Relaxed point defects in Cd5Se4S (P3m1)

Each is one defect in a periodic cell, named by the atoms that it adds and removes. Nearby atoms may have rearranged, and its site needn't be the most stable one. Unless it was free, the lattice is the bulk crystal's, which may come from another functional.

Na in place of one Cd atom (Cd39NaS8Se32, charge +1), relaxed in r2SCAN+rVV10:
80
Lattice="8.5622 0 0 4.2811 7.4151 0 0 0 34.9162" pbc="T T T"
Cd 8.676 0.3 0.044
Cd 6.222 3.895 0.027
Cd 8.657 7.397 0.045
Cd 2.176 3.728 0.202
S 10.87 6.237 0.603
S 6.421 6.341 0.742
S 4.27 2.406 0.802
S 8.419 2.754 0.754
Cd 10.765 6.196 3.198
Cd 8.453 2.571 3.328
Cd 6.385 6.222 3.309
Cd 4.223 2.391 3.375
Se 10.679 3.747 4.124
Se 8.552 0.095 4.152
Se 6.318 3.773 4.196
Se 8.61 7.338 4.169
Cd 4.342 0.027 6.847
Cd 0.04 0.059 6.833
Cd 2.183 3.757 6.81
Cd 6.453 3.768 6.865
S 4.298 2.492 7.512
S 8.588 2.519 7.516
S 6.445 6.23 7.53
S 10.749 6.202 7.531
Cd 4.248 2.44 10.066
Cd 8.537 2.451 10.07
Cd 10.688 6.147 10.083
Cd 6.393 6.163 10.083
Se 2.131 3.69 10.977
Se 6.405 3.696 10.959
Se 8.559 7.399 10.97
Se 12.832 7.412 10.979
Cd 0.052 0.042 13.626
Cd 4.337 0.035 13.616
Cd 2.197 3.739 13.621
Cd 6.471 3.742 13.605
Se 4.322 2.49 14.527
Se 8.596 2.501 14.524
Se 6.459 6.199 14.513
Se 10.741 6.198 14.521
Cd 6.399 6.125 17.143
Cd 4.261 2.417 17.16
Cd 8.537 2.43 17.157
Cd 10.68 6.117 17.152
Se 2.138 3.665 18.081
Se 6.413 3.676 18.08
Se 4.275 7.379 18.053
Se 8.557 7.37 18.066
Cd 0.076 0.015 20.665
Cd 2.235 3.707 20.703
Cd 6.504 3.731 20.701
Cd 8.643 7.409 20.682
Se 4.36 2.445 21.616
Se 8.625 2.464 21.611
Se 6.472 6.19 21.631
Se 10.775 6.17 21.617
Cd 4.313 2.303 24.224
Cd 8.547 2.359 24.217
Cd 6.379 6.128 24.24
Cd 10.715 6.064 24.223
Se 2.184 3.582 25.103
Se 6.43 3.65 25.128
Se 8.591 7.274 25.207
Se 4.265 7.352 25.257
Cd 2.274 3.6 27.688
Cd 6.649 3.66 27.702
Cd 8.755 7.254 27.82
Cd 0.219 0.137 27.859
Se 4.462 2.351 28.639
Se 10.94 6.032 28.773
Se 6.529 6.119 28.796
Se 8.711 2.55 28.873
Cd 10.316 5.228 31.133
Cd 4.334 2.056 31.194
Na 7.452 3.314 31.233
Cd 6.173 6.498 31.373
Se 8.882 1.079 32.31
Se 8.702 7.013 32.268
Se 2.032 2.828 32.438
Se 5.093 4.334 32.495

Na in place of one Cd atom (Cd39NaS8Se32, charge -1), relaxed in r2SCAN+rVV10:
80
Lattice="8.5622 0 0 4.2811 7.4151 0 0 0 34.9162" pbc="T T T"
Cd 4.319 0.041 0.013
Cd 2.186 3.731 0.015
Cd 6.455 3.733 0.02
Cd 0.038 0.027 0.074
S 4.304 2.488 0.73
S 8.587 2.502 0.684
S 6.46 6.189 0.683
S 10.709 6.186 0.679
Cd 4.242 2.441 3.311
Cd 8.528 2.428 3.26
Cd 6.384 6.157 3.258
Cd 10.681 6.156 3.253
Se 6.411 3.697 4.145
Se 12.824 7.392 4.056
Se 10.674 3.699 4.156
Se 8.549 7.389 4.16
Na 8.559 0.008 6.822
Cd 6.512 3.776 6.829
Cd 10.69 3.756 6.842
Cd 8.595 7.404 6.847
S 4.307 2.497 7.491
S 8.591 2.543 7.554
S 6.496 6.188 7.553
S 10.655 6.16 7.564
Cd 4.231 2.431 10
Cd 8.514 2.451 10.024
Cd 6.4 6.126 10.024
Cd 10.627 6.121 10.042
Se 2.123 3.669 11.019
Se 6.379 3.675 11.008
Se 8.531 7.409 11.02
Se 12.814 7.386 10.962
Cd 0.046 0.039 13.555
Cd 4.329 0.052 13.616
Cd 2.194 3.746 13.615
Cd 6.471 3.752 13.606
Se 8.592 2.487 14.544
Se 6.444 6.212 14.547
Se 10.737 6.209 14.549
Se 4.316 2.504 14.572
Cd 4.237 2.432 17.176
Cd 8.517 2.428 17.151
Cd 6.374 6.14 17.153
Cd 10.662 6.141 17.155
Se 6.4 3.685 18.097
Se 10.671 3.685 18.097
Se 8.536 7.385 18.097
Se 12.817 7.391 18.099
Cd 0.044 0.038 20.715
Cd 4.325 0.038 20.714
Cd 2.183 3.746 20.713
Cd 6.466 3.747 20.713
Se 4.308 2.496 21.636
Se 8.589 2.495 21.637
Se 6.448 6.203 21.637
Se 10.73 6.202 21.637
Cd 4.238 2.435 24.267
Cd 8.519 2.435 24.267
Cd 6.379 6.142 24.267
Cd 10.659 6.143 24.268
Se 6.396 3.686 25.178
Se 10.676 3.686 25.178
Se 8.536 7.393 25.179
Se 12.817 7.393 25.178
Cd 0.043 0.037 27.822
Cd 4.324 0.034 27.824
Cd 2.18 3.746 27.822
Cd 6.467 3.746 27.823
Se 4.307 2.496 28.71
Se 8.588 2.493 28.725
Se 6.447 6.203 28.725
Se 10.73 6.203 28.723
Cd 4.246 2.441 31.367
Cd 8.525 2.429 31.386
Cd 6.376 6.15 31.386
Cd 10.673 6.151 31.385
Se 6.399 3.687 32.258
Se 10.684 3.686 32.253
Se 8.54 7.401 32.252
Se 12.822 7.395 32.293

Na in place of one Cd atom (Cd89NaS18Se72, atomic moments summing to 0.7 μB), relaxed in r2SCAN+rVV10:
180
Lattice="12.8433 0 0 6.4217 11.1226 0 0 0 34.9162" pbc="T T T"
Cd 0.014 0.011 0.013
Cd 4.294 0.012 0.014
Cd 8.577 0.011 0.013
Cd 2.154 3.718 0.014
Cd 6.436 3.719 0.019
Cd 10.717 3.719 0.015
Cd 4.295 7.427 0.013
Cd 8.577 7.427 0.014
Cd 12.857 7.426 0.018
S 4.29 2.479 0.731
S 8.573 2.479 0.73
S 12.853 2.479 0.73
S 6.432 6.188 0.73
S 10.712 6.187 0.731
S 14.995 6.187 0.73
S 8.572 9.895 0.73
S 12.853 9.896 0.729
S 17.135 9.895 0.729
Cd 4.257 2.452 3.268
Cd 8.542 2.452 3.267
Cd 12.821 2.451 3.267
Cd 6.399 6.162 3.267
Cd 10.679 6.16 3.268
Cd 14.963 6.16 3.267
Cd 8.539 9.868 3.267
Cd 12.821 9.869 3.267
Cd 17.103 9.868 3.267
Se 6.404 3.692 4.161
Se 10.685 3.691 4.168
Se 14.965 3.692 4.168
Se 8.544 7.401 4.168
Se 12.825 7.4 4.162
Se 17.106 7.401 4.168
Se 10.684 11.106 4.168
Se 14.966 11.107 4.168
Se 19.247 11.107 4.17
Cd 0.014 0.013 6.82
Cd 4.294 0.012 6.818
Cd 8.578 0.012 6.817
Cd 2.153 3.72 6.817
Cd 6.436 3.721 6.808
Cd 10.719 3.72 6.817
Cd 4.295 7.43 6.817
Cd 8.577 7.43 6.817
Cd 12.858 7.428 6.81
S 4.293 2.482 7.53
S 8.571 2.482 7.53
S 12.853 2.481 7.539
S 6.432 6.187 7.53
S 10.715 6.19 7.53
S 14.992 6.19 7.53
S 8.572 9.897 7.538
S 12.853 9.894 7.53
S 17.135 9.897 7.538
Cd 12.818 2.444 10.079
Cd 4.263 2.457 10.067
Cd 8.53 2.457 10.067
Cd 6.397 6.151 10.067
Cd 10.681 6.162 10.067
Cd 14.953 6.162 10.067
Cd 8.53 9.87 10.079
Cd 12.817 9.861 10.067
Cd 17.104 9.87 10.079
Se 6.401 3.692 10.994
Se 10.677 3.693 10.968
Se 14.967 3.693 10.966
Se 8.54 7.394 10.967
Se 12.821 7.398 10.988
Se 17.104 7.393 10.965
Se 10.685 11.11 10.966
Se 14.958 11.11 10.965
Se 19.242 11.105 10.988
Cd 0.016 0.016 13.645
Cd 4.314 0.026 13.607
Cd 8.562 0.026 13.606
Cd 2.174 3.732 13.608
Cd 6.442 3.727 13.641
Cd 10.705 3.733 13.609
Cd 4.297 7.412 13.606
Cd 8.58 7.414 13.609
Cd 12.858 7.429 13.633
Se 4.295 2.484 14.536
Se 8.576 2.482 14.54
Se 12.856 2.505 14.479
Se 6.433 6.195 14.541
Se 10.713 6.19 14.539
Se 14.996 6.19 14.535
Se 8.593 9.889 14.478
Se 12.855 9.899 14.535
Se 17.116 9.887 14.475
Cd 12.808 2.434 17.119
Cd 8.517 9.864 17.118
Cd 17.096 9.863 17.115
Cd 4.245 2.444 17.185
Cd 8.544 2.443 17.189
Cd 10.667 6.15 17.189
Cd 14.957 6.147 17.183
Cd 6.394 6.168 17.191
Cd 12.808 9.869 17.181
Se 19.232 11.098 17.945
Se 6.399 3.69 18.074
Se 10.691 3.684 18.087
Se 14.948 3.681 18.079
Se 8.544 7.408 18.088
Se 12.821 7.397 18.086
Se 17.093 7.403 18.083
Se 10.667 11.097 18.078
Se 14.963 11.094 18.081
Cd 4.265 0.005 20.726
Cd 6.445 3.733 20.714
Cd 10.768 3.696 20.742
Cd 14.963 3.686 20.728
Cd 12.853 7.424 20.733
Cd 17.105 7.427 20.732
Cd 8.597 7.464 20.742
Cd 14.984 11.119 20.728
Na 19.215 11.07 20.655
Se 4.297 2.485 21.618
Se 8.571 2.477 21.619
Se 6.426 6.199 21.619
Se 10.707 6.169 21.631
Se 14.975 6.156 21.633
Se 12.828 9.892 21.633
Se 12.861 2.466 21.663
Se 17.022 9.835 21.7
Se 8.6 9.889 21.673
Cd 4.246 2.441 24.254
Cd 8.53 2.44 24.256
Cd 12.806 2.446 24.262
Cd 10.665 6.144 24.267
Cd 14.949 6.137 24.268
Cd 6.386 6.154 24.257
Cd 8.537 9.847 24.273
Cd 17.056 9.838 24.302
Cd 12.8 9.863 24.268
Se 6.392 3.683 25.171
Se 10.667 3.679 25.195
Se 14.959 3.674 25.196
Se 8.531 7.378 25.199
Se 12.814 7.39 25.177
Se 17.091 7.365 25.209
Se 10.673 11.107 25.2
Se 14.932 11.108 25.209
Se 19.225 11.087 25.185
Cd 0.01 0.01 27.813
Cd 4.294 0.017 27.836
Cd 8.569 0.018 27.846
Cd 2.155 3.716 27.83
Cd 6.437 3.722 27.809
Cd 10.717 3.717 27.829
Cd 4.294 7.42 27.845
Cd 8.576 7.427 27.834
Cd 12.856 7.427 27.816
Se 4.297 2.486 28.739
Se 8.568 2.488 28.742
Se 12.853 2.475 28.736
Se 6.434 6.182 28.743
Se 10.716 6.187 28.736
Se 14.986 6.185 28.74
Se 8.568 9.898 28.736
Se 12.848 9.89 28.742
Se 17.131 9.894 28.737
Cd 4.256 2.449 31.38
Cd 12.816 2.446 31.377
Cd 8.535 2.451 31.383
Cd 6.397 6.154 31.384
Cd 10.677 6.155 31.377
Cd 14.955 6.154 31.382
Cd 8.534 9.863 31.377
Cd 12.816 9.861 31.384
Cd 17.098 9.863 31.378
Se 6.399 3.687 32.286
Se 10.682 3.688 32.281
Se 14.961 3.686 32.281
Se 8.542 7.396 32.28
Se 12.82 7.394 32.285
Se 17.102 7.395 32.279
Se 10.679 11.103 32.28
Se 14.962 11.103 32.279
Se 19.242 11.102 32.281

Ag in place of one Cd atom (AgCd39S8Se32, charge -1), relaxed in r2SCAN+rVV10:
80
Lattice="8.5622 0 0 4.2811 7.4151 0 0 0 34.9162" pbc="T T T"
Cd 4.327 0.041 0.036
Cd 2.19 3.739 0.038
Cd 6.466 3.742 0.043
Cd 0.048 0.035 0.056
S 4.309 2.492 0.738
S 8.591 2.496 0.713
S 6.455 6.198 0.713
S 10.726 6.197 0.704
Cd 4.235 2.434 3.321
Cd 8.517 2.386 3.29
Cd 6.341 6.161 3.291
Cd 10.695 6.162 3.281
Se 6.405 3.688 4.148
Se 10.661 3.691 4.151
Se 8.536 7.377 4.153
Se 12.809 7.384 4.196
Cd 6.502 3.773 6.827
Cd 10.707 3.768 6.834
Cd 8.609 7.411 6.838
Ag 0.068 0.068 6.874
S 4.304 2.494 7.501
S 8.587 2.506 7.514
S 6.451 6.206 7.512
S 10.731 6.203 7.522
Cd 4.222 2.421 10.009
Cd 8.499 2.421 9.992
Cd 6.366 6.126 9.99
Cd 10.636 6.121 10.002
Se 6.38 3.674 10.984
Se 10.664 3.668 10.987
Se 8.522 7.383 10.986
Se 12.804 7.378 10.972
Cd 0.059 0.05 13.563
Cd 4.34 0.054 13.585
Cd 2.202 3.757 13.585
Cd 6.482 3.761 13.583
Se 4.323 2.507 14.545
Se 8.601 2.502 14.537
Se 6.458 6.216 14.538
Se 10.743 6.214 14.538
Cd 8.508 2.422 17.145
Cd 6.366 6.131 17.146
Cd 10.649 6.131 17.145
Cd 4.227 2.422 17.153
Se 6.388 3.676 18.092
Se 10.667 3.677 18.092
Se 8.528 7.381 18.093
Se 12.809 7.384 18.092
Cd 0.056 0.049 20.71
Cd 4.337 0.049 20.71
Cd 2.196 3.757 20.709
Cd 6.477 3.757 20.709
Se 4.318 2.505 21.637
Se 8.599 2.505 21.636
Se 6.458 6.212 21.636
Se 10.74 6.212 21.636
Cd 4.226 2.424 24.267
Cd 8.506 2.425 24.266
Cd 6.366 6.132 24.266
Cd 10.647 6.133 24.266
Se 6.385 3.677 25.179
Se 10.666 3.677 25.178
Se 8.525 7.384 25.179
Se 12.807 7.384 25.179
Cd 0.054 0.046 27.823
Cd 4.335 0.045 27.824
Cd 2.192 3.755 27.822
Cd 6.477 3.755 27.823
Se 4.317 2.504 28.721
Se 8.598 2.502 28.728
Se 6.458 6.21 28.728
Se 10.739 6.21 28.728
Cd 4.235 2.432 31.381
Cd 8.515 2.427 31.39
Cd 6.372 6.139 31.39
Cd 10.658 6.139 31.391
Se 6.391 3.68 32.276
Se 10.674 3.68 32.272
Se 8.532 7.392 32.271
Se 12.813 7.388 32.284

Ag in place of one Cd atom (AgCd89S18Se72, atomic moments summing to 0.7 μB), relaxed in r2SCAN+rVV10:
180
Lattice="12.8433 0 0 6.4217 11.1226 0 0 0 34.9162" pbc="T T T"
Cd 0.006 0.001 0.009
Cd 4.288 0.001 0.007
Cd 8.568 0.001 0.007
Cd 2.147 3.709 0.008
Cd 6.427 3.708 0.008
Cd 10.709 3.709 0.009
Cd 4.287 7.416 0.007
Cd 8.569 7.416 0.009
Cd 12.85 7.416 0.007
S 4.285 2.47 0.729
S 8.566 2.47 0.727
S 12.847 2.471 0.728
S 6.425 6.178 0.727
S 10.707 6.179 0.728
S 14.988 6.178 0.728
S 8.566 9.886 0.728
S 12.847 9.886 0.728
S 17.128 9.885 0.728
Cd 4.273 2.464 3.266
Cd 8.555 2.464 3.266
Cd 12.836 2.464 3.266
Cd 6.414 6.173 3.266
Cd 10.695 6.172 3.266
Cd 14.977 6.172 3.266
Cd 8.554 9.88 3.266
Cd 12.836 9.88 3.266
Cd 17.118 9.88 3.266
Se 6.419 3.704 4.168
Se 10.7 3.704 4.171
Se 14.98 3.704 4.171
Se 4.278 7.412 4.17
Se 8.559 7.412 4.171
Se 12.84 7.412 4.169
Se 6.419 11.119 4.172
Se 10.699 11.119 4.171
Se 14.981 11.119 4.17
Cd 0.008 0.004 6.822
Cd 4.289 0.004 6.82
Cd 8.57 0.004 6.819
Cd 2.148 3.712 6.82
Cd 6.429 3.712 6.816
Cd 10.711 3.712 6.82
Cd 4.289 7.42 6.819
Cd 8.57 7.419 6.82
Cd 12.851 7.419 6.817
S 4.288 2.475 7.538
S 8.567 2.475 7.537
S 12.849 2.475 7.539
S 6.427 6.181 7.537
S 10.709 6.183 7.538
S 14.989 6.182 7.537
S 8.569 9.889 7.539
S 12.849 9.889 7.537
S 17.13 9.889 7.539
Cd 4.274 2.465 10.076
Cd 8.548 2.466 10.075
Cd 12.835 2.467 10.079
Cd 6.411 6.167 10.075
Cd 10.695 6.173 10.076
Cd 14.972 6.173 10.075
Cd 8.555 9.879 10.079
Cd 12.834 9.877 10.075
Cd 17.115 9.879 10.078
Se 2.138 3.705 10.981
Se 6.415 3.703 10.991
Se 10.694 3.704 10.977
Se 8.556 7.408 10.976
Se 12.839 7.412 10.986
Se 17.119 7.408 10.979
Se 10.701 11.12 10.981
Se 14.977 11.12 10.979
Se 19.261 11.12 10.974
Cd 0.024 0.018 13.62
Cd 4.309 0.019 13.624
Cd 8.579 0.022 13.622
Cd 2.168 3.726 13.625
Cd 6.44 3.721 13.636
Cd 10.716 3.722 13.62
Cd 4.307 7.422 13.622
Cd 8.578 7.423 13.619
Cd 12.87 7.434 13.629
Se 4.295 2.482 14.541
Se 8.577 2.484 14.54
Se 12.859 2.489 14.511
Se 6.438 6.188 14.54
Se 10.721 6.192 14.519
Se 15.004 6.192 14.537
Se 8.583 9.894 14.509
Se 12.864 9.901 14.538
Se 17.14 9.897 14.509
Cd 17.171 9.905 17.148
Cd 12.829 2.43 17.155
Cd 4.255 2.451 17.187
Cd 8.563 2.457 17.188
Cd 6.414 6.175 17.188
Cd 10.696 6.171 17.161
Cd 14.986 6.178 17.181
Cd 8.519 9.887 17.151
Cd 12.847 9.881 17.182
Se 0.014 0.006 18.114
Se 6.41 3.694 18.072
Se 10.708 3.707 18.074
Se 14.966 3.706 18.076
Se 8.566 7.415 18.073
Se 12.843 7.411 18.083
Se 17.127 7.434 18.082
Se 10.692 11.1 18.076
Se 15.006 11.108 18.081
Ag 0.018 0.007 20.728
Cd 8.632 0.027 20.724
Cd 6.406 3.697 20.709
Cd 10.73 3.736 20.719
Cd 14.945 3.7 20.718
Cd 8.591 7.422 20.716
Cd 12.875 7.439 20.728
Cd 4.335 7.46 20.725
Cd 10.667 11.106 20.716
Se 12.815 2.447 21.617
Se 4.256 2.461 21.616
Se 8.567 2.497 21.621
Se 6.442 6.167 21.621
Se 10.731 6.2 21.635
Se 15.021 6.192 21.611
Se 8.523 9.871 21.62
Se 12.868 9.923 21.607
Se 17.188 9.92 21.656
Cd 12.817 2.472 24.236
Cd 8.546 9.861 24.243
Cd 4.254 2.453 24.26
Cd 8.546 2.461 24.265
Cd 6.409 6.162 24.266
Cd 10.681 6.163 24.279
Cd 14.97 6.166 24.256
Cd 12.829 9.873 24.253
Cd 17.131 9.883 24.29
Se 0.008 0.007 25.182
Se 6.399 3.69 25.17
Se 10.686 3.696 25.189
Se 14.965 3.7 25.17
Se 8.546 7.403 25.188
Se 12.835 7.407 25.168
Se 17.115 7.404 25.175
Se 10.689 11.105 25.167
Se 14.972 11.112 25.172
Cd 0.017 0.012 27.822
Cd 4.291 0.005 27.814
Cd 8.577 0.011 27.819
Cd 2.149 3.716 27.816
Cd 6.432 3.714 27.818
Cd 10.715 3.717 27.831
Cd 4.298 7.423 27.821
Cd 8.575 7.423 27.831
Cd 12.859 7.425 27.815
Se 4.286 2.474 28.723
Se 8.568 2.477 28.731
Se 12.852 2.478 28.735
Se 6.43 6.18 28.732
Se 10.716 6.188 28.731
Se 14.994 6.184 28.725
Se 8.572 9.892 28.734
Se 12.852 9.893 28.723
Se 17.135 9.893 28.726
Cd 4.27 2.459 31.37
Cd 8.552 2.46 31.377
Cd 12.834 2.461 31.38
Cd 6.412 6.166 31.378
Cd 10.694 6.168 31.376
Cd 14.974 6.168 31.372
Cd 8.553 9.875 31.379
Cd 12.833 9.875 31.37
Cd 17.116 9.876 31.373
Se 2.136 3.701 32.274
Se 6.414 3.697 32.275
Se 10.696 3.7 32.276
Se 8.557 7.406 32.276
Se 12.839 7.408 32.274
Se 17.118 7.407 32.273
Se 6.416 11.114 32.277
Se 10.699 11.115 32.274
Se 14.978 11.113 32.273

Ag in place of one Cd atom (AgCd89S18Se72, charge +1), relaxed in r2SCAN+rVV10:
180
Lattice="12.8433 0 0 6.4217 11.1226 0 0 0 34.9162" pbc="T T T"
Cd 0.018 0.008 0.013
Cd 4.299 0.009 0.01
Cd 8.58 0.008 0.009
Cd 2.159 3.716 0.01
Cd 6.439 3.716 0.009
Cd 10.721 3.717 0.012
Cd 4.299 7.423 0.01
Cd 8.581 7.423 0.012
Cd 12.862 7.424 0.009
S 4.296 2.477 0.72
S 8.576 2.477 0.718
S 12.859 2.478 0.72
S 6.436 6.185 0.718
S 10.719 6.186 0.72
S 14.998 6.185 0.719
S 8.578 9.893 0.72
S 12.858 9.893 0.719
S 17.139 9.892 0.719
Cd 4.26 2.45 3.264
Cd 8.541 2.45 3.262
Cd 12.822 2.45 3.263
Cd 6.401 6.158 3.263
Cd 10.682 6.158 3.264
Cd 14.963 6.158 3.263
Cd 8.541 9.865 3.263
Cd 12.822 9.865 3.263
Cd 17.104 9.865 3.263
Se 6.405 3.689 4.166
Se 10.686 3.689 4.167
Se 14.967 3.69 4.167
Se 8.545 7.397 4.167
Se 12.827 7.397 4.166
Se 17.108 7.397 4.166
Se 10.686 11.104 4.167
Se 14.967 11.104 4.166
Se 19.248 11.104 4.167
Cd 0.022 0.012 6.818
Cd 4.302 0.011 6.818
Cd 8.584 0.012 6.816
Cd 2.161 3.719 6.818
Cd 6.443 3.719 6.816
Cd 10.724 3.719 6.818
Cd 4.302 7.427 6.817
Cd 8.583 7.427 6.818
Cd 12.865 7.427 6.816
S 4.299 2.48 7.543
S 8.579 2.48 7.543
S 12.861 2.48 7.545
S 6.438 6.187 7.543
S 10.721 6.188 7.543
S 15.001 6.188 7.544
S 8.58 9.895 7.545
S 12.861 9.895 7.544
S 17.142 9.895 7.544
Cd 4.261 2.449 10.076
Cd 8.538 2.448 10.076
Cd 12.822 2.448 10.079
Cd 6.398 6.154 10.076
Cd 10.682 6.156 10.076
Cd 14.961 6.157 10.077
Cd 8.541 9.863 10.079
Cd 12.822 9.862 10.076
Cd 17.103 9.863 10.077
Se 6.405 3.688 10.996
Se 10.684 3.688 10.989
Se 14.969 3.689 10.991
Se 8.545 7.393 10.988
Se 12.827 7.396 10.994
Se 17.108 7.395 10.992
Se 10.688 11.104 10.99
Se 14.967 11.103 10.992
Se 19.248 11.103 10.99
Cd 0.037 0.019 13.625
Cd 4.319 0.019 13.623
Cd 8.594 0.024 13.625
Cd 2.177 3.728 13.623
Cd 6.452 3.723 13.63
Cd 10.729 3.725 13.622
Cd 4.319 7.427 13.624
Cd 8.592 7.424 13.621
Cd 12.879 7.434 13.628
Se 4.305 2.483 14.546
Se 12.869 2.49 14.526
Se 6.448 6.189 14.549
Se 10.732 6.192 14.536
Se 15.014 6.194 14.546
Se 8.595 9.893 14.523
Se 12.875 9.901 14.546
Se 17.151 9.898 14.532
Se 8.587 2.485 14.55
Cd 4.246 2.431 17.181
Cd 8.547 2.434 17.187
Cd 12.814 2.412 17.158
Cd 6.399 6.149 17.185
Cd 10.682 6.145 17.168
Cd 14.967 6.154 17.178
Cd 8.512 9.855 17.155
Cd 12.833 9.855 17.178
Cd 17.145 9.871 17.162
Se 6.399 3.672 18.085
Se 10.693 3.682 18.088
Se 14.957 3.683 18.086
Se 8.551 7.387 18.086
Se 12.829 7.389 18.093
Se 17.114 7.405 18.1
Se 6.427 11.106 18.114
Se 10.683 11.081 18.083
Se 14.991 11.087 18.098
Cd 8.626 0.013 20.735
Cd 6.429 3.699 20.716
Cd 10.744 3.72 20.726
Cd 14.964 3.687 20.721
Cd 4.331 7.447 20.737
Cd 8.599 7.422 20.725
Cd 12.876 7.425 20.729
Ag 6.412 11.101 20.706
Cd 10.68 11.105 20.718
Se 12.829 2.424 21.611
Se 4.275 2.457 21.627
Se 8.58 2.483 21.634
Se 6.447 6.166 21.635
Se 10.732 6.185 21.642
Se 15.016 6.177 21.625
Se 8.523 9.876 21.611
Se 12.865 9.903 21.622
Se 17.18 9.906 21.674
Cd 12.8 2.435 24.228
Cd 8.523 9.838 24.231
Cd 4.244 2.431 24.269
Cd 8.533 2.438 24.276
Cd 6.395 6.14 24.277
Cd 10.667 6.137 24.281
Cd 14.95 6.14 24.267
Cd 12.81 9.848 24.266
Cd 17.1 9.85 24.303
Se 6.389 3.668 25.18
Se 10.678 3.671 25.187
Se 14.945 3.67 25.169
Se 8.535 7.383 25.187
Se 12.817 7.382 25.175
Se 17.097 7.373 25.184
Se 6.406 11.097 25.185
Se 10.667 11.081 25.167
Se 14.951 11.091 25.182
Cd 0.024 0.011 27.828
Cd 4.298 0.007 27.816
Cd 8.584 0.014 27.83
Cd 2.157 3.716 27.818
Cd 6.444 3.718 27.827
Cd 10.726 3.718 27.832
Cd 4.306 7.423 27.832
Cd 8.585 7.425 27.831
Cd 12.868 7.427 27.823
Se 4.296 2.476 28.719
Se 8.578 2.48 28.732
Se 12.861 2.477 28.734
Se 6.44 6.183 28.733
Se 10.724 6.187 28.728
Se 15 6.183 28.724
Se 8.58 9.892 28.734
Se 12.858 9.895 28.723
Se 17.141 9.893 28.728
Cd 4.254 2.442 31.371
Cd 8.537 2.444 31.382
Cd 12.818 2.444 31.383
Cd 14.959 6.15 31.375
Cd 6.397 6.15 31.383
Cd 10.679 6.151 31.378
Cd 8.538 9.858 31.384
Cd 12.818 9.859 31.374
Cd 17.1 9.859 31.379
Se 6.398 3.681 32.268
Se 10.682 3.684 32.271
Se 14.966 3.683 32.269
Se 8.543 7.389 32.271
Se 12.825 7.391 32.267
Se 17.103 7.39 32.268
Se 10.684 11.099 32.268
Se 14.963 11.097 32.267
Se 19.244 11.098 32.271

Cu in place of one Cd atom (Cd39CuS8Se32, charge -1), relaxed in r2SCAN+rVV10:
80
Lattice="8.5622 0 0 4.2811 7.4151 0 0 0 34.9162" pbc="T T T"
Cd 0.041 0.032 0.045
Cd 4.321 0.029 0.094
Cd 2.179 3.738 0.094
Cd 6.469 3.742 0.091
S 4.307 2.49 0.769
S 8.585 2.475 0.774
S 6.434 6.201 0.772
S 10.735 6.201 0.765
Cd 10.731 6.182 3.349
Cd 8.511 2.344 3.356
Cd 4.242 2.437 3.355
Cd 6.295 6.178 3.354
Se 6.408 3.692 4.179
Se 10.656 3.69 4.158
Se 8.53 7.371 4.155
Se 12.808 7.386 4.397
Cd 4.317 0.009 6.832
Cd 10.709 3.761 6.836
Cu 0.05 0.04 6.883
Cd 6.544 3.789 6.856
S 8.606 2.315 7.43
S 6.31 6.305 7.433
S 10.833 6.268 7.439
S 4.323 2.509 7.499
Cd 8.505 2.382 9.922
Cd 6.334 6.148 9.924
Cd 10.666 6.14 9.926
Cd 4.224 2.422 10.007
Se 6.404 3.686 10.921
Se 10.646 3.683 10.926
Se 8.524 7.362 10.927
Se 12.8 7.377 10.982
Cd 4.341 0.045 13.536
Cd 2.194 3.764 13.535
Cd 6.484 3.762 13.53
Cd 0.062 0.055 13.579
Se 4.319 2.506 14.494
Se 8.599 2.516 14.519
Se 6.467 6.209 14.519
Se 10.737 6.211 14.518
Cd 4.227 2.422 17.109
Cd 8.507 2.424 17.132
Cd 6.369 6.128 17.131
Cd 10.643 6.127 17.131
Se 6.383 3.673 18.076
Se 10.672 3.671 18.076
Se 8.526 7.388 18.075
Se 12.807 7.381 18.074
Cd 0.058 0.05 20.695
Cd 4.339 0.051 20.695
Cd 2.2 3.757 20.697
Cd 6.478 3.757 20.697
Se 4.32 2.505 21.631
Se 8.601 2.506 21.627
Se 6.46 6.213 21.627
Se 10.741 6.213 21.627
Cd 4.227 2.426 24.262
Cd 8.507 2.425 24.26
Cd 6.367 6.135 24.26
Cd 10.649 6.135 24.26
Se 6.386 3.679 25.18
Se 10.667 3.679 25.18
Se 8.527 7.386 25.181
Se 12.808 7.386 25.183
Cd 0.053 0.047 27.831
Cd 4.336 0.05 27.828
Cd 2.195 3.755 27.826
Cd 6.473 3.754 27.827
Se 4.316 2.505 28.744
Se 8.598 2.505 28.737
Se 6.459 6.211 28.737
Se 10.737 6.21 28.74
Cd 4.237 2.433 31.411
Cd 8.519 2.441 31.401
Cd 6.385 6.137 31.402
Cd 10.652 6.137 31.406
Se 6.396 3.684 32.314
Se 10.675 3.683 32.316
Se 8.535 7.391 32.317
Se 12.817 7.391 32.282
